Relaxed point defects in LiTa3O8 (P21/c)

Each is one defect in a periodic cell, named by the atoms that it adds and removes. Nearby atoms may have rearranged, and its site needn't be the most stable one. Unless it was free, the lattice is the bulk crystal's, which may come from another functional.

Tc in place of one Ta atom (Li8O64Ta23Tc, charge -2, atomic moments summing to 1.9 μB), loosely relaxed in r2SCAN:
96
Lattice="7.4633 -5.0443 0.0059 7.4633 5.0443 0.0059 2.9227 0 14.5844" pbc="T T T"
O 9.955 -0.49 0.514
O 2.461 -0.524 0.568
O 6.121 -2.209 0.726
O 6.178 2.842 0.698
Li 8.927 -3.758 1.219
Ta 5.195 1.237 1.172
Li 8.847 1.234 1.214
Ta 12.647 1.194 1.185
O 7.034 0.319 1.447
O 14.525 0.349 1.423
O 3.591 2.139 1.436
O 11.007 2.137 1.486
O 8.493 -2.033 2.267
Tc 10.37 -1.255 2.34
O 4.673 -0.423 2.254
O 12.281 -0.413 2.296
O 8.503 3.04 2.281
Ta 6.813 -1.324 2.363
Ta 6.752 3.779 2.35
Ta 2.915 -1.303 2.462
O 5.845 2.064 3.138
O 5.826 -2.98 3.16
O 2.13 0.352 3.177
O 9.586 0.375 3.195
O 10.487 -2.186 4.117
O 10.537 2.875 4.145
O 6.807 -0.456 4.176
O 14.308 -0.447 4.188
Ta 9.761 -3.723 4.829
Ta 9.701 1.188 4.841
Ta 5.856 1.228 4.921
Ta 13.321 1.208 4.937
O 7.932 -2.953 5.072
O 4.153 0.482 5.051
O 11.605 0.493 5.061
O 7.956 2.093 5.05
O 9.086 -0.396 5.847
O 9.103 4.653 5.833
O 5.609 -2.204 5.878
O 5.628 2.847 5.862
Li 3.742 -1.279 6.093
Ta 7.412 -1.291 6.141
Li 11.258 -1.281 6.103
Ta 7.472 3.777 6.133
O 6.511 0.339 6.601
O 13.972 0.329 6.615
O 10.195 -3.038 6.739
O 10.194 2 6.739
O 7.646 -1.989 7.873
O 7.663 3.057 7.873
O 3.869 -0.345 7.995
O 11.333 -0.343 7.998
Ta 10.424 -3.761 8.428
Li 6.616 1.295 8.411
Ta 10.43 1.292 8.42
Li 14.079 1.284 8.425
O 12.226 -2.858 8.732
O 12.229 2.189 8.74
O 8.761 -4.65 8.783
O 8.763 0.394 8.777
O 9.894 -2.101 9.546
O 6.239 -0.493 9.551
O 13.701 -0.497 9.555
O 9.9 2.945 9.554
Ta 4.532 -1.216 9.663
Ta 8.144 -1.223 9.708
Ta 11.994 -1.221 9.661
Ta 8.139 3.802 9.707
O 3.578 0.437 10.437
O 11.039 0.434 10.439
O 7.333 -2.859 10.487
O 7.335 2.179 10.482
O 11.995 -2.092 11.43
O 8.251 -0.34 11.391
O 15.711 -0.337 11.399
O 12.005 2.962 11.442
Ta 11.048 -3.738 12.233
Ta 7.436 1.295 12.194
Ta 11.047 1.306 12.216
Ta 14.901 1.294 12.184
O 9.341 -3.015 12.336
O 5.682 0.416 12.33
O 13.142 0.439 12.314
O 9.341 2.032 12.324
O 6.817 -2.128 13.107
O 14.283 -2.129 13.082
O 3.35 -0.34 13.142
O 10.806 -0.328 13.142
Ta 12.614 -1.217 13.449
Ta 5.151 -1.231 13.463
Li 8.964 -1.244 13.503
Li 8.965 3.8 13.474
O 11.716 -2.869 13.881
O 11.708 2.18 13.882
O 7.922 0.529 14.006
O 15.38 0.526 14.015

Tc in place of one Ta atom (Li8O64Ta23Tc, charge -4), loosely relaxed in r2SCAN:
96
Lattice="7.4633 -5.0443 0.0059 7.4633 5.0443 0.0059 2.9227 0 14.5844" pbc="T T T"
O 6.155 -2.234 0.619
O 2.456 -0.523 0.56
O 9.961 -0.515 0.562
O 6.148 2.88 0.687
Li 8.916 -3.851 1.242
Li 8.902 1.224 1.231
Ta 12.743 1.186 1.178
Ta 5.253 1.282 1.187
O 7.056 0.311 1.339
O 14.5 0.296 1.455
O 3.562 2.129 1.452
O 11.061 2.113 1.472
O 8.545 -2.053 2.21
O 4.72 -0.45 2.199
Ta 6.818 -1.327 2.272
O 12.184 -0.451 2.265
O 8.529 3.012 2.25
Ta 2.974 -1.35 2.456
Ta 10.411 -1.296 2.474
Ta 6.795 3.691 2.481
O 5.872 -2.933 3.109
O 2.179 0.344 3.141
O 9.626 0.34 3.139
O 5.878 2.05 3.099
O 6.869 -0.463 3.986
O 10.589 -2.167 4.116
O 10.506 2.888 4.111
O 14.308 -0.456 4.177
Ta 9.787 -3.885 4.873
O 8.085 -3.002 4.984
Ta 9.832 1.081 4.962
O 4.218 0.517 5.058
O 11.684 0.589 5.095
Ta 6.073 0.976 5.136
Ta 13.524 1.553 5.082
O 7.98 2.083 5.068
O 9.034 -0.356 5.757
O 9.13 4.635 5.807
Tc 7.193 -1.314 5.898
O 5.672 2.826 5.885
O 5.247 -2.091 5.992
Li 11.402 -1.26 6.06
Ta 7.364 3.733 6.09
Li 3.603 -1.223 6.153
O 14.036 0.385 6.62
O 10.232 -3.036 6.739
O 10.13 2.038 6.799
O 6.463 0.389 6.869
O 7.619 -1.935 7.833
O 7.651 3.125 7.883
O 3.828 -0.326 8.043
O 11.336 -0.315 8.019
Li 14.025 1.352 8.323
Ta 10.412 -3.715 8.434
Li 6.625 1.313 8.498
Ta 10.403 1.309 8.46
O 8.757 -4.618 8.808
O 12.228 -2.844 8.772
O 8.753 0.427 8.809
O 12.214 2.201 8.789
Ta 8.069 -1.291 9.494
O 9.914 -2.08 9.565
O 6.193 -0.467 9.621
O 13.673 -0.475 9.587
O 9.875 2.963 9.584
Ta 4.503 -1.197 9.683
Ta 11.963 -1.207 9.683
Ta 8.108 3.831 9.694
O 7.331 -2.85 10.505
O 11.029 0.448 10.474
O 3.558 0.46 10.477
O 7.325 2.211 10.505
O 8.222 -0.322 11.361
O 15.702 -0.315 11.408
O 12.001 -2.074 11.468
O 11.981 2.967 11.476
Ta 7.477 1.2 12.15
Ta 14.906 1.311 12.18
Ta 11.048 -3.73 12.254
Ta 11.041 1.3 12.253
O 9.345 2.044 12.346
O 9.339 -3.002 12.354
O 5.661 0.433 12.356
O 13.145 0.437 12.351
O 6.803 -2.121 13.115
O 14.298 -2.118 13.11
O 3.333 -0.324 13.168
O 10.818 -0.337 13.164
Ta 5.137 -1.229 13.466
Li 9.001 -1.217 13.473
Ta 12.668 -1.244 13.461
Li 8.89 3.78 13.465
O 11.717 -2.855 13.909
O 11.707 2.176 13.916
O 15.388 0.523 14.024
O 7.931 0.555 14.015

Tc in place of one Ta atom (Li8O64Ta23Tc, charge -3, atomic moments summing to 0.9 μB), loosely relaxed in r2SCAN:
96
Lattice="7.4633 -5.0443 0.0059 7.4633 5.0443 0.0059 2.9227 0 14.5844" pbc="T T T"
O 6.15 -2.227 0.646
O 2.461 -0.529 0.569
O 9.956 -0.52 0.569
O 6.144 2.876 0.701
Li 8.916 -3.854 1.238
Li 8.907 1.226 1.225
Ta 12.733 1.175 1.17
Ta 5.245 1.275 1.186
O 7.06 0.314 1.376
O 14.494 0.298 1.461
O 3.559 2.128 1.465
O 11.061 2.109 1.481
O 8.535 -2.054 2.222
O 4.721 -0.451 2.21
Ta 6.814 -1.329 2.277
O 12.176 -0.45 2.269
O 8.53 3.014 2.258
Ta 2.974 -1.351 2.456
Ta 10.41 -1.295 2.463
Ta 6.799 3.692 2.476
O 5.87 -2.945 3.131
O 5.877 2.054 3.116
O 2.183 0.342 3.151
O 9.618 0.34 3.155
O 6.806 -0.487 4.042
O 10.572 -2.16 4.121
O 10.503 2.876 4.117
O 14.295 -0.449 4.179
Ta 9.788 -3.871 4.871
O 8.062 -3.028 4.986
Ta 9.823 1.09 4.957
O 4.215 0.525 5.058
O 11.683 0.587 5.102
Ta 6.043 1.04 5.121
Ta 13.515 1.502 5.059
O 7.983 2.091 5.062
O 9.019 -0.354 5.774
O 9.132 4.637 5.809
O 5.31 -2.051 5.943
Tc 7.214 -1.325 5.924
O 5.671 2.847 5.867
Li 11.394 -1.272 6.067
Ta 7.394 3.741 6.097
Li 3.621 -1.231 6.153
O 14.031 0.39 6.615
O 10.227 -3.035 6.733
O 6.458 0.41 6.828
O 10.147 2.034 6.787
O 7.608 -1.942 7.835
O 7.651 3.12 7.874
O 3.836 -0.327 8.033
O 11.338 -0.316 8.015
Li 14.03 1.335 8.346
Ta 10.417 -3.723 8.431
Li 6.621 1.31 8.491
Ta 10.417 1.31 8.457
O 8.76 -4.622 8.801
O 12.226 -2.842 8.763
O 8.759 0.423 8.802
O 12.218 2.205 8.774
Ta 8.08 -1.275 9.507
O 9.905 -2.078 9.552
O 6.198 -0.467 9.607
O 13.679 -0.481 9.581
O 9.878 2.962 9.577
Ta 4.506 -1.196 9.684
Ta 11.969 -1.208 9.682
Ta 8.116 3.834 9.701
O 7.326 -2.849 10.491
O 3.561 0.46 10.47
O 11.033 0.45 10.467
O 7.328 2.208 10.5
O 8.217 -0.327 11.351
O 15.704 -0.313 11.405
O 12 -2.073 11.465
O 11.987 2.968 11.472
Ta 7.474 1.21 12.146
Ta 11.044 1.3 12.249
Ta 14.905 1.32 12.171
Ta 11.05 -3.731 12.252
O 13.151 0.437 12.349
O 9.344 2.037 12.344
O 9.337 -3.005 12.353
O 5.666 0.433 12.356
O 6.81 -2.12 13.115
O 14.297 -2.123 13.11
O 3.338 -0.324 13.169
O 10.821 -0.335 13.165
Ta 5.14 -1.228 13.467
Li 8.997 -1.223 13.467
Ta 12.666 -1.243 13.457
Li 8.902 3.776 13.466
O 11.715 -2.853 13.907
O 11.71 2.178 13.913
O 15.386 0.52 14.022
O 7.937 0.554 14.021

Tc in place of one Ta atom (Li8O64Ta23Tc, charge -1, atomic moments summing to 2.8 μB), loosely relaxed in r2SCAN:
96
Lattice="7.4633 -5.0443 0.0059 7.4633 5.0443 0.0059 2.9227 0 14.5844" pbc="T T T"
O 2.461 -0.527 0.572
O 9.957 -0.499 0.554
O 6.129 -2.198 0.724
O 6.159 2.845 0.699
Li 8.896 -3.789 1.195
Ta 5.205 1.236 1.156
Li 8.87 1.234 1.189
Ta 12.662 1.205 1.171
O 7.029 0.32 1.445
O 14.494 0.335 1.44
O 3.573 2.122 1.459
O 11.008 2.133 1.484
O 8.509 -2.035 2.274
O 4.685 -0.426 2.258
O 12.201 -0.427 2.262
O 8.5 3.037 2.273
Ta 2.935 -1.306 2.448
Ta 6.81 -1.315 2.37
Tc 10.376 -1.294 2.369
Ta 6.765 3.751 2.366
O 5.84 2.067 3.14
O 5.831 -2.971 3.154
O 2.122 0.347 3.174
O 9.584 0.347 3.192
O 10.522 -2.187 4.104
O 10.529 2.865 4.128
O 6.805 -0.45 4.167
O 14.281 -0.445 4.171
Ta 9.737 -3.754 4.831
Ta 9.698 1.186 4.846
Ta 5.851 1.224 4.926
Ta 13.315 1.211 4.936
O 4.145 0.492 5.043
O 7.958 2.095 5.042
O 7.942 -2.944 5.053
O 11.602 0.497 5.053
O 9.085 -0.396 5.838
O 9.094 4.667 5.812
O 5.614 -2.199 5.874
O 5.634 2.85 5.863
Li 3.761 -1.293 6.125
Li 11.268 -1.272 6.144
Ta 7.46 3.769 6.144
Ta 7.413 -1.292 6.154
O 6.512 0.34 6.598
O 13.976 0.333 6.603
O 10.197 -3.039 6.724
O 10.192 1.996 6.729
O 7.651 -1.991 7.873
O 7.668 3.062 7.87
O 3.87 -0.34 7.995
O 11.335 -0.338 8.002
Ta 10.428 -3.752 8.423
Li 6.615 1.296 8.428
Ta 10.429 1.297 8.421
Li 14.073 1.289 8.433
O 12.224 -2.852 8.732
O 12.225 2.194 8.736
O 8.764 -4.647 8.778
O 8.762 0.395 8.776
O 9.894 -2.099 9.548
O 6.242 -0.494 9.552
O 13.706 -0.496 9.557
O 9.897 2.947 9.553
Ta 4.533 -1.214 9.665
Ta 8.149 -1.216 9.714
Ta 11.998 -1.216 9.668
Ta 8.148 3.822 9.714
O 3.576 0.441 10.436
O 11.04 0.436 10.444
O 7.329 -2.858 10.482
O 7.332 2.183 10.479
O 12.004 -2.085 11.442
O 8.255 -0.339 11.4
O 15.718 -0.336 11.406
O 12.004 2.961 11.445
Ta 11.049 -3.735 12.221
Ta 7.433 1.301 12.175
Ta 11.047 1.306 12.217
Ta 14.898 1.306 12.176
O 9.341 -3.014 12.333
O 5.684 0.422 12.33
O 13.15 0.426 12.331
O 9.34 2.026 12.33
O 6.818 -2.126 13.106
O 14.285 -2.127 13.1
O 3.355 -0.33 13.147
O 10.821 -0.329 13.156
Ta 5.15 -1.229 13.459
Li 8.971 -1.238 13.484
Ta 12.62 -1.224 13.462
Li 8.971 3.809 13.462
O 11.713 -2.859 13.886
O 11.71 2.183 13.885
O 7.918 0.529 14.008
O 15.384 0.536 14.016

Tc in place of one Ta atom (Li16O128Ta47Tc, charge +2), relaxed in r2SCAN:
192
Lattice="7.4633 -10.0887 0.0059 7.4633 10.0887 0.0059 2.9227 0 14.5844" pbc="T T T"
O 9.935 -5.619 0.629
O 2.469 -0.513 0.579
O 9.939 -0.54 0.587
O 9.934 4.511 0.596
O 6.161 -7.241 0.708
O 6.145 -2.178 0.708
O 6.087 2.873 0.736
O 6.133 7.903 0.681
Ta 5.249 -3.811 1.121
Li 8.873 -3.782 1.097
Li 1.363 1.209 1.131
Ta 5.259 1.194 1.147
Li 8.91 1.218 1.144
Ta 12.698 1.223 1.132
Ta 5.242 6.309 1.113
Li 8.867 6.258 1.157
O 7.048 -4.713 1.437
O 7.012 0.339 1.427
O 14.494 0.319 1.442
O 11.01 -2.952 1.499
O 3.58 -2.913 1.488
O 11.041 2.128 1.488
O 3.565 2.243 1.535
O 6.958 5.333 1.471
O 8.553 -7.04 2.256
O 4.732 -5.476 2.261
O 8.511 -2.031 2.259
O 4.69 -0.415 2.266
O 12.173 -0.444 2.259
O 8.535 2.986 2.254
O 4.568 4.563 2.274
O 8.506 8.072 2.257
Ta 6.809 -6.349 2.364
Tc 10.405 -6.337 2.425
Ta 2.946 -1.32 2.415
Ta 6.804 -1.322 2.39
Ta 10.418 -1.314 2.423
Ta 14.259 -1.3 2.392
Ta 6.842 3.679 2.396
Ta 10.45 3.743 2.436
O 5.862 -2.958 3.147
O 13.298 -2.976 3.139
O 9.679 -4.815 3.166
O 9.603 0.322 3.19
O 2.151 0.372 3.172
O 5.835 2.08 3.155
O 13.328 2.077 3.15
O 9.59 5.374 3.183
O 3.048 2.921 3.956
O 6.834 -5.487 4.139
O 3.05 -2.174 4.114
O 10.522 -2.225 4.101
O 6.817 -0.439 4.149
O 10.534 2.855 4.118
O 6.795 4.589 4.14
O 14.281 -0.449 4.156
Ta 5.866 -3.844 4.922
Ta 2.202 1.1 4.922
Ta 5.87 1.217 4.943
Ta 9.703 1.211 4.875
Ta 13.319 1.209 4.916
Ta 5.869 6.234 4.907
Ta 9.703 6.258 4.873
O 7.99 -8.002 5.025
O 11.62 -4.576 5.03
Ta 9.735 -3.815 4.96
O 7.98 -2.97 5.042
O 4.134 0.543 5.025
O 11.613 0.495 5.043
O 7.949 2.09 5.039
O 11.612 5.545 5.037
O 7.94 7.127 5.037
O 9.125 -5.483 5.75
O 1.623 -0.439 5.808
O 9.103 -0.406 5.816
O 9.087 4.647 5.812
O 5.648 -2.206 5.855
O 13.07 -2.209 5.868
O 13.118 2.843 5.862
O 5.629 2.852 5.867
Ta 7.432 -6.354 6.163
Li 3.807 -1.32 6.16
Ta 7.433 -1.302 6.17
Li 11.232 -1.273 6.165
Ta 14.82 -1.34 6.194
Ta 7.433 3.743 6.185
Li 11.242 3.749 6.155
Li 11.295 -6.315 6.264
O 6.545 -4.718 6.585
O 6.514 0.323 6.597
O 13.994 0.33 6.59
O 6.515 5.374 6.585
O 10.206 -8.082 6.697
O 10.196 -3.082 6.722
O 10.188 1.987 6.718
O 10.186 7.029 6.719
O 7.685 -7.044 7.862
O 7.678 -2.002 7.868
O 7.667 3.04 7.88
O 7.648 8.075 7.878
O 11.347 -5.375 8.021
O 3.873 -0.327 7.994
O 11.337 -0.335 8.009
O 11.337 4.708 8.005
Ta 2.964 1.3 8.417
Ta 10.428 1.294 8.433
Ta 10.429 6.334 8.432
Li 6.613 -3.757 8.454
Ta 10.434 -3.76 8.488
Li 6.615 1.285 8.46
Li 14.075 1.29 8.458
Li 6.607 6.322 8.466
O 4.756 -2.847 8.72
O 12.222 -2.843 8.736
O 4.761 2.197 8.726
O 12.219 2.195 8.73
O 8.762 -4.656 8.77
O 8.757 0.392 8.781
O 16.225 0.389 8.764
O 8.755 5.435 8.777
O 6.252 -5.555 9.546
O 6.246 -0.51 9.55
O 9.902 -7.141 9.556
O 9.896 -2.096 9.563
O 13.716 -0.499 9.559
O 9.896 2.945 9.561
O 6.249 4.538 9.56
O 9.895 7.996 9.552
Ta 8.151 -6.262 9.738
Ta 12.005 -6.27 9.685
Ta 4.528 -1.219 9.665
Ta 8.146 -1.205 9.731
Ta 12.002 -1.207 9.68
Ta 15.62 -1.201 9.744
Ta 8.161 3.84 9.736
Ta 11.999 3.826 9.675
O 11.032 -4.595 10.438
O 11.037 0.444 10.445
O 3.571 0.452 10.429
O 11.039 5.487 10.442
O 7.322 -2.869 10.471
O 14.784 -2.864 10.479
O 7.31 2.179 10.475
O 14.786 2.173 10.472
O 8.265 -5.389 11.414
O 4.539 -2.076 11.447
O 8.257 -0.345 11.425
O 15.732 -0.343 11.424
O 8.262 4.696 11.424
O 12.011 -2.081 11.456
O 4.552 2.974 11.469
O 12.006 2.966 11.456
Ta 7.425 1.312 12.148
Ta 7.426 -3.73 12.156
Ta 11.049 -3.735 12.233
Ta 3.582 1.295 12.214
Ta 11.043 1.309 12.224
Ta 14.892 1.32 12.168
Ta 11.048 6.348 12.222
Ta 7.427 6.356 12.152
O 9.336 -8.071 12.337
O 13.147 -4.624 12.348
O 9.335 -3.028 12.338
O 5.681 0.427 12.332
O 13.151 0.427 12.338
O 9.326 2.013 12.349
O 13.149 5.47 12.341
O 9.33 7.052 12.344
O 6.825 -2.13 13.115
O 14.289 -2.133 13.121
O 6.82 2.91 13.13
O 14.288 2.917 13.117
O 10.829 -5.368 13.177
O 3.356 -0.329 13.157
O 10.826 -0.326 13.165
O 10.825 4.719 13.173
Li 8.971 -6.279 13.433
Li 8.968 -1.234 13.425
Li 16.428 -1.226 13.414
Li 8.963 3.815 13.435
Ta 12.615 -6.288 13.454
Ta 5.155 -1.232 13.455
Ta 12.622 -1.226 13.451
Ta 12.615 3.816 13.466
O 11.711 -7.905 13.897
O 11.71 -2.855 13.892
O 11.706 2.189 13.894
O 11.709 7.233 13.892
O 7.922 -4.522 14.015
O 7.895 0.533 14.036
O 15.379 0.522 14.018
O 7.899 5.559 14.026

Tc in place of one Ta atom (Li16O128Ta47Tc, atomic moments summing to 1.9 μB), loosely relaxed in r2SCAN:
192
Lattice="7.4633 -10.0887 0.0059 7.4633 10.0887 0.0059 2.9227 0 14.5844" pbc="T T T"
O 9.962 -5.568 0.603
O 2.469 -0.522 0.577
O 9.925 -0.525 0.587
O 9.929 4.519 0.583
O 6.145 -7.235 0.713
O 6.14 -2.19 0.711
O 6.149 2.851 0.703
O 6.123 7.883 0.721
Ta 5.237 -3.825 1.137
Ta 5.246 1.233 1.139
Ta 12.696 1.227 1.142
Ta 5.205 6.24 1.149
Li 8.888 -3.817 1.165
Li 1.415 1.237 1.175
Li 8.878 1.238 1.161
Li 8.875 6.275 1.159
O 7.031 -4.72 1.443
O 7.025 0.329 1.437
O 14.481 0.316 1.442
O 7.018 5.373 1.446
O 3.568 -2.915 1.48
O 11.009 -2.923 1.49
O 11.024 2.127 1.488
O 3.573 2.174 1.493
O 8.516 -7.09 2.281
O 4.695 -5.473 2.26
O 8.509 -2.028 2.265
O 4.697 -0.422 2.258
O 12.157 -0.429 2.265
O 8.506 3.033 2.266
O 4.716 4.58 2.257
O 8.514 8.07 2.263
Ta 6.816 -6.36 2.38
Tc 10.391 -6.374 2.412
Ta 2.958 -1.316 2.427
Ta 6.798 -1.311 2.376
Ta 10.416 -1.314 2.438
Ta 14.256 -1.321 2.374
Ta 6.78 3.745 2.388
Ta 10.413 3.729 2.437
O 5.844 -2.965 3.148
O 5.847 2.068 3.149
O 9.626 -4.745 3.179
O 13.297 -2.971 3.162
O 9.583 0.339 3.186
O 2.141 0.353 3.17
O 13.308 2.077 3.154
O 9.594 5.391 3.187
O 3.067 -2.176 4.118
O 10.526 -2.191 4.119
O 3.049 2.898 4.066
O 10.529 2.861 4.125
O 6.813 -5.488 4.158
O 6.812 -0.447 4.155
O 14.267 -0.45 4.157
O 6.823 4.602 4.168
Ta 9.708 -3.853 4.86
Ta 5.857 -3.833 4.925
Ta 2.233 1.214 4.858
Ta 5.865 1.216 4.928
Ta 9.7 1.207 4.872
Ta 13.316 1.207 4.925
Ta 5.855 6.255 4.931
Ta 9.703 6.256 4.872
O 7.957 -7.997 5.042
O 7.962 -2.959 5.037
O 4.141 0.525 5.03
O 11.604 0.495 5.046
O 7.958 2.093 5.049
O 11.608 5.546 5.049
O 7.958 7.138 5.044
O 11.61 -4.548 5.06
O 9.1 -5.458 5.804
O 1.623 -0.387 5.793
O 9.094 -0.398 5.821
O 9.099 4.653 5.827
O 5.632 -2.197 5.863
O 13.093 -2.197 5.876
O 5.635 2.849 5.868
O 13.094 2.844 5.868
Li 3.778 -1.282 6.139
Ta 7.419 -6.343 6.168
Li 11.265 -6.318 6.174
Ta 7.427 -1.305 6.165
Li 11.235 -1.299 6.152
Ta 14.883 -1.296 6.169
Ta 7.429 3.752 6.174
Li 11.241 3.752 6.153
O 6.522 -4.711 6.595
O 6.519 0.326 6.592
O 13.98 0.335 6.596
O 6.52 5.378 6.602
O 10.198 -8.084 6.711
O 10.188 -3.066 6.718
O 10.191 1.993 6.726
O 10.193 7.045 6.726
O 7.663 -7.04 7.872
O 7.663 -1.997 7.873
O 7.663 3.049 7.878
O 7.664 8.098 7.87
O 11.337 -5.379 8.01
O 3.872 -0.329 7.997
O 11.334 -0.337 8.007
O 11.337 4.712 8.006
Li 6.612 -3.753 8.448
Ta 10.427 -3.749 8.429
Ta 2.966 1.302 8.416
Li 6.612 1.29 8.446
Ta 10.429 1.294 8.431
Ta 10.431 6.342 8.43
Li 14.075 1.291 8.451
Li 6.614 6.339 8.451
O 4.758 -2.845 8.728
O 12.22 -2.849 8.735
O 4.758 2.199 8.727
O 12.221 2.196 8.734
O 8.758 -4.653 8.774
O 8.758 0.394 8.778
O 16.225 0.397 8.776
O 8.761 5.44 8.779
O 9.895 -7.138 9.554
O 6.246 -5.546 9.552
O 9.893 -2.096 9.554
O 6.245 -0.501 9.552
O 13.709 -0.5 9.557
O 9.895 2.95 9.556
O 6.247 4.545 9.556
O 9.895 7.997 9.554
Ta 8.152 -6.253 9.729
Ta 11.999 -6.257 9.68
Ta 4.531 -1.21 9.668
Ta 8.151 -1.208 9.729
Ta 11.998 -1.215 9.675
Ta 15.616 -1.206 9.732
Ta 8.153 3.837 9.731
Ta 11.997 3.831 9.674
O 11.037 -4.604 10.449
O 3.575 0.449 10.436
O 11.039 0.442 10.443
O 11.04 5.489 10.443
O 7.321 -2.863 10.476
O 14.786 -2.86 10.481
O 7.319 2.183 10.479
O 14.784 2.18 10.48
O 8.262 -5.385 11.414
O 4.541 -2.078 11.444
O 8.259 -0.341 11.414
O 15.726 -0.339 11.417
O 8.261 4.704 11.416
O 12.004 -2.081 11.452
O 4.545 2.967 11.451
O 12.005 2.965 11.451
Ta 7.429 -3.73 12.162
Ta 11.048 -3.737 12.225
Ta 3.586 1.311 12.219
Ta 7.428 1.314 12.164
Ta 11.046 1.308 12.222
Ta 14.892 1.314 12.167
Ta 7.427 6.359 12.164
Ta 11.047 6.353 12.222
O 9.336 -8.066 12.339
O 13.149 -4.618 12.344
O 9.336 -3.023 12.34
O 5.686 0.428 12.333
O 13.149 0.428 12.338
O 9.334 2.021 12.338
O 13.15 5.473 12.339
O 9.335 7.066 12.338
O 6.821 -2.128 13.111
O 14.284 -2.125 13.117
O 6.821 2.914 13.121
O 14.286 2.917 13.117
O 10.829 -5.37 13.175
O 3.359 -0.326 13.154
O 10.821 -0.327 13.16
O 10.823 4.718 13.16
Li 8.971 -6.276 13.445
Li 8.966 -1.23 13.444
Li 8.968 3.815 13.442
Ta 12.62 -6.268 13.481
Ta 5.152 -1.225 13.459
Ta 12.614 -1.226 13.465
Li 16.431 -1.236 13.458
Ta 12.615 3.818 13.464
O 11.712 -7.9 13.895
O 11.71 -2.855 13.89
O 11.709 2.188 13.889
O 11.709 7.233 13.889
O 7.919 -4.519 14.015
O 7.913 0.53 14.019
O 15.38 0.525 14.02
O 7.912 5.569 14.012
